Relaxed structures: P-3m1 MgCl2(0001) on Pnma Rb2ZnCl4(001)

12 cells of MgCl2(0001) on 2 of Rb2ZnCl4(001), with [11-20] along [010]; the film is strained by −1.8% and −1.9% in the plane and +2.7% along its normal. The learned potential PET-MAD placed the film on the substrate, for up to three pairs of terminations. DFT then relaxed up to 6 Å on each side of the interface, with the rest of the substrate held and the rest of the film rigid, and the same atoms of each slab alone.

The interface (144 Cl, 48 Mg, 24 Rb and 12 Zn atoms), relaxed in r2SCAN+rVV10:
228
Lattice="7.1018 0 0 0 18.4319 0 0 0 53.76" pbc="T T F"
Rb 5.348 4.99 6.786
Rb 5.348 14.206 6.786
Cl 3.606 7.662 6.975
Cl 7.058 7.68 6.953
Cl 3.606 16.878 6.975
Cl 7.058 16.896 6.953
Cl 5.316 1.891 7.605
Cl 5.316 11.107 7.605
Cl 1.755 4.457 7.687
Cl 1.755 13.673 7.687
Zn 1.772 6.722 7.854
Zn 1.772 15.938 7.854
Rb 1.779 1.099 7.967
Rb 1.779 10.315 7.967
Zn 5.323 2.568 9.761
Zn 5.323 11.784 9.761
Rb 5.333 8.078 9.943
Rb 5.333 17.294 9.943
Cl 5.314 4.805 10.039
Cl 1.761 7.486 10.017
Cl 5.314 14.021 10.039
Cl 1.761 16.702 10.017
Cl 0.016 1.645 10.776
Cl 3.531 1.634 10.775
Cl 0.016 10.86 10.776
Cl 3.531 10.85 10.775
Rb 1.778 4.444 11.073
Rb 1.778 13.66 11.073
Rb 1.776 9.06 12.939
Rb 1.776 18.276 12.939
Cl 0.038 6.257 13.201
Cl 3.513 6.257 13.201
Cl 0.038 15.473 13.201
Cl 3.513 15.473 13.201
Cl 1.776 2.929 14.023
Cl 1.776 12.145 14.023
Cl 5.326 0.176 14.063
Rb 5.326 3.449 14.127
Cl 5.326 9.392 14.063
Rb 5.326 12.665 14.127
Zn 5.326 7.151 14.191
Zn 5.326 16.367 14.191
Zn 1.776 2.065 16.125
Zn 1.776 11.281 16.125
Rb 1.776 5.767 16.19
Rb 1.776 14.983 16.19
Cl 5.326 6.287 16.293
Cl 1.776 9.04 16.254
Cl 5.326 15.503 16.293
Cl 1.776 18.256 16.254
Cl 3.589 2.959 17.115
Cl 7.064 2.959 17.115
Cl 3.589 12.175 17.115
Cl 7.064 12.175 17.115
Rb 5.326 0.156 17.377
Rb 5.326 9.372 17.377
Rb 5.332 4.798 19.238
Rb 5.314 14.025 19.26
Cl 3.581 7.598 19.534
Cl 7.078 7.602 19.521
Cl 3.575 16.836 19.603
Cl 7.074 16.817 19.602
Cl 1.766 4.46 20.227
Cl 5.33 1.757 20.285
Rb 1.776 10.392 20.294
Cl 5.331 10.974 20.255
Cl 1.795 13.669 20.277
Rb 1.764 1.184 20.353
Zn 1.774 6.693 20.536
Zn 1.778 15.9 20.604
Zn 5.319 2.524 22.44
Rb 5.332 8.078 22.351
Zn 5.327 11.679 22.431
Rb 5.322 17.318 22.439
Cl 5.298 4.785 22.638
Cl 1.763 7.388 22.686
Cl 5.33 13.933 22.682
Cl 1.774 16.546 22.772
Cl 0.057 1.6 23.325
Cl 3.484 1.577 23.316
Cl 0.059 10.692 23.274
Cl 3.492 10.692 23.269
Rb 1.795 4.323 23.443
Rb 1.773 13.414 23.51
Cl 3.481 6.024 26.348
Cl 7.037 6.025 26.346
Cl 1.708 9.123 26.341
Cl 5.259 9.117 26.335
Cl 1.708 2.953 26.44
Cl 5.257 2.972 26.409
Cl 3.472 12.247 26.438
Cl 7.042 12.249 26.436
Cl 3.478 18.305 26.445
Cl 7.035 18.305 26.444
Cl 1.706 15.261 26.473
Cl 5.257 15.273 26.452
Mg 1.707 7.084 27.736
Mg 5.259 7.079 27.741
Mg 3.477 10.136 27.725
Mg 7.04 10.138 27.723
Mg 1.706 0.901 27.823
Mg 5.257 0.925 27.795
Mg 3.492 3.993 27.806
Mg 7.023 3.993 27.801
Mg 5.258 13.223 27.844
Mg 1.705 13.216 27.893
Mg 3.491 16.297 27.862
Mg 7.022 16.297 27.862
Cl 3.485 8.09 29.137
Cl 7.032 8.091 29.137
Cl 3.484 1.954 29.208
Cl 7.031 1.955 29.206
Cl 1.706 5.048 29.166
Cl 5.259 5.051 29.174
Cl 1.707 11.127 29.183
Cl 5.258 11.133 29.158
Cl 5.257 17.327 29.249
Cl 3.491 14.243 29.258
Cl 7.023 14.243 29.258
Cl 1.705 17.308 29.251
Cl 1.701 2.99 32.311
Cl 5.252 2.99 32.311
Cl 3.477 6.061 32.311
Cl 7.028 6.061 32.311
Cl 1.701 9.133 32.311
Cl 5.252 9.133 32.311
Cl 3.477 12.205 32.311
Cl 7.028 12.205 32.311
Cl 1.701 15.277 32.311
Cl 5.252 15.277 32.311
Cl 3.477 18.349 32.311
Cl 7.028 18.349 32.311
Mg 1.701 0.941 33.705
Mg 5.252 0.941 33.705
Mg 3.477 4.013 33.705
Mg 7.028 4.013 33.705
Mg 1.701 7.085 33.705
Mg 5.252 7.085 33.705
Mg 3.477 10.157 33.705
Mg 7.028 10.157 33.705
Mg 1.701 13.229 33.705
Mg 5.252 13.229 33.705
Mg 3.477 16.301 33.705
Mg 7.028 16.301 33.705
Cl 3.477 1.965 35.1
Cl 7.028 1.965 35.1
Cl 1.701 5.037 35.1
Cl 5.252 5.037 35.1
Cl 3.477 8.109 35.1
Cl 7.028 8.109 35.1
Cl 1.701 11.181 35.1
Cl 5.252 11.181 35.1
Cl 3.477 14.253 35.1
Cl 7.028 14.253 35.1
Cl 1.701 17.325 35.1
Cl 5.252 17.325 35.1
Cl 1.701 2.99 38.311
Cl 5.252 2.99 38.311
Cl 3.477 6.061 38.311
Cl 7.028 6.061 38.311
Cl 1.701 9.133 38.311
Cl 5.252 9.133 38.311
Cl 3.477 12.205 38.311
Cl 7.028 12.205 38.311
Cl 1.701 15.277 38.311
Cl 5.252 15.277 38.311
Cl 3.477 18.349 38.311
Cl 7.028 18.349 38.311
Mg 1.701 0.941 39.706
Mg 5.252 0.941 39.706
Mg 3.477 4.013 39.706
Mg 7.028 4.013 39.706
Mg 1.701 7.085 39.706
Mg 5.252 7.085 39.706
Mg 3.477 10.157 39.706
Mg 7.028 10.157 39.706
Mg 1.701 13.229 39.706
Mg 5.252 13.229 39.706
Mg 3.477 16.301 39.706
Mg 7.028 16.301 39.706
Cl 3.477 1.965 41.1
Cl 7.028 1.965 41.1
Cl 1.701 5.037 41.1
Cl 5.252 5.037 41.1
Cl 3.477 8.109 41.1
Cl 7.028 8.109 41.1
Cl 1.701 11.181 41.1
Cl 5.252 11.181 41.1
Cl 3.477 14.253 41.1
Cl 7.028 14.253 41.1
Cl 1.701 17.325 41.1
Cl 5.252 17.325 41.1
Cl 1.703 2.985 44.21
Cl 5.254 2.985 44.21
Cl 3.479 6.056 44.21
Cl 7.03 6.056 44.21
Cl 1.703 9.129 44.21
Cl 5.254 9.129 44.21
Cl 3.479 12.2 44.21
Cl 7.03 12.2 44.21
Cl 1.703 15.272 44.21
Cl 5.254 15.272 44.21
Cl 3.479 18.344 44.21
Cl 7.03 18.344 44.21
Mg 1.702 0.937 45.597
Mg 5.253 0.937 45.597
Mg 3.478 4.008 45.597
Mg 7.028 4.008 45.597
Mg 1.702 7.08 45.597
Mg 5.253 7.08 45.597
Mg 3.478 10.152 45.597
Mg 7.028 10.152 45.597
Mg 1.702 13.224 45.597
Mg 5.253 13.224 45.597
Mg 3.478 16.297 45.597
Mg 7.028 16.297 45.597
Cl 3.48 1.96 46.996
Cl 7.031 1.96 46.996
Cl 1.705 5.032 46.996
Cl 5.256 5.032 46.996
Cl 3.48 8.104 46.996
Cl 7.031 8.104 46.996
Cl 1.705 11.176 46.996
Cl 5.256 11.176 46.996
Cl 3.48 14.248 46.996
Cl 7.031 14.248 46.996
Cl 1.705 17.32 46.996
Cl 5.256 17.32 46.996

The strained slab of P-3m1 MgCl2(0001) alone (96 Cl and 48 Mg atoms), relaxed in r2SCAN+rVV10:
144
Lattice="7.1018 0 0 0 18.4319 0 0 0 33.6" pbc="T T F"
Cl 1.697 3.005 6.515
Cl 5.247 3.005 6.516
Cl 3.471 6.076 6.515
Cl 7.022 6.077 6.515
Cl 1.696 9.148 6.514
Cl 5.247 9.148 6.515
Cl 3.472 12.221 6.516
Cl 7.023 12.221 6.516
Cl 1.696 15.293 6.517
Cl 5.247 15.293 6.516
Cl 3.471 18.365 6.515
Cl 7.022 18.365 6.515
Mg 1.696 0.959 7.916
Mg 5.246 0.958 7.915
Mg 3.471 4.03 7.916
Mg 7.023 4.03 7.915
Mg 1.696 7.102 7.915
Mg 5.246 7.102 7.915
Mg 3.471 10.174 7.915
Mg 7.022 10.174 7.915
Mg 1.696 13.246 7.916
Mg 5.247 13.246 7.915
Mg 3.471 16.319 7.915
Mg 7.022 16.319 7.916
Cl 3.472 1.98 9.306
Cl 7.023 1.98 9.306
Cl 1.697 5.052 9.306
Cl 5.248 5.051 9.306
Cl 3.472 8.123 9.305
Cl 7.023 8.123 9.305
Cl 1.697 11.196 9.306
Cl 5.247 11.196 9.304
Cl 3.473 14.268 9.305
Cl 7.024 14.268 9.306
Cl 1.697 17.341 9.306
Cl 5.247 17.34 9.306
Cl 1.701 3 12.4
Cl 5.252 3 12.4
Cl 3.477 6.072 12.4
Cl 7.028 6.072 12.4
Cl 1.701 9.144 12.4
Cl 5.252 9.144 12.4
Cl 3.477 12.216 12.4
Cl 7.028 12.216 12.4
Cl 1.701 15.288 12.4
Cl 5.252 15.288 12.4
Cl 3.477 18.36 12.4
Cl 7.028 18.36 12.4
Mg 1.701 0.952 13.795
Mg 5.252 0.952 13.795
Mg 3.477 4.024 13.795
Mg 7.028 4.024 13.795
Mg 1.701 7.096 13.795
Mg 5.252 7.096 13.795
Mg 3.477 10.168 13.795
Mg 7.028 10.168 13.795
Mg 1.701 13.24 13.795
Mg 5.252 13.24 13.795
Mg 3.477 16.312 13.795
Mg 7.028 16.312 13.795
Cl 3.477 1.976 15.189
Cl 7.028 1.976 15.189
Cl 1.701 5.048 15.189
Cl 5.252 5.048 15.189
Cl 3.477 8.12 15.189
Cl 7.028 8.12 15.189
Cl 1.701 11.192 15.189
Cl 5.252 11.192 15.189
Cl 3.477 14.264 15.189
Cl 7.028 14.264 15.189
Cl 1.701 17.336 15.189
Cl 5.252 17.336 15.189
Cl 1.701 3 18.401
Cl 5.252 3 18.401
Cl 3.477 6.072 18.401
Cl 7.028 6.072 18.401
Cl 1.701 9.144 18.401
Cl 5.252 9.144 18.401
Cl 3.477 12.216 18.401
Cl 7.028 12.216 18.401
Cl 1.701 15.288 18.401
Cl 5.252 15.288 18.401
Cl 3.477 18.36 18.401
Cl 7.028 18.36 18.401
Mg 1.701 0.952 19.795
Mg 5.252 0.952 19.795
Mg 3.477 4.024 19.795
Mg 7.028 4.024 19.795
Mg 1.701 7.096 19.795
Mg 5.252 7.096 19.795
Mg 3.477 10.168 19.795
Mg 7.028 10.168 19.795
Mg 1.701 13.24 19.795
Mg 5.252 13.24 19.795
Mg 3.477 16.312 19.795
Mg 7.028 16.312 19.795
Cl 3.477 1.976 21.19
Cl 7.028 1.976 21.19
Cl 1.701 5.048 21.19
Cl 5.252 5.048 21.19
Cl 3.477 8.12 21.19
Cl 7.028 8.12 21.19
Cl 1.701 11.192 21.19
Cl 5.252 11.192 21.19
Cl 3.477 14.264 21.19
Cl 7.028 14.264 21.19
Cl 1.701 17.336 21.19
Cl 5.252 17.336 21.19
Cl 1.703 2.995 24.3
Cl 5.254 2.995 24.3
Cl 3.479 6.067 24.3
Cl 7.03 6.067 24.3
Cl 1.703 9.139 24.3
Cl 5.254 9.139 24.3
Cl 3.479 12.211 24.3
Cl 7.03 12.211 24.3
Cl 1.703 15.283 24.3
Cl 5.254 15.283 24.3
Cl 3.479 18.355 24.3
Cl 7.03 18.355 24.3
Mg 1.702 0.947 25.686
Mg 5.253 0.947 25.686
Mg 3.477 4.019 25.686
Mg 7.028 4.019 25.686
Mg 1.702 7.091 25.686
Mg 5.253 7.091 25.686
Mg 3.477 10.163 25.686
Mg 7.028 10.163 25.686
Mg 1.702 13.235 25.686
Mg 5.253 13.235 25.686
Mg 3.477 16.307 25.686
Mg 7.028 16.307 25.686
Cl 3.48 1.971 27.086
Cl 7.031 1.971 27.086
Cl 1.705 5.043 27.086
Cl 5.256 5.043 27.086
Cl 3.48 8.115 27.086
Cl 7.031 8.115 27.086
Cl 1.705 11.187 27.086
Cl 5.256 11.187 27.086
Cl 3.48 14.259 27.086
Cl 7.031 14.259 27.086
Cl 1.705 17.331 27.086
Cl 5.256 17.331 27.086
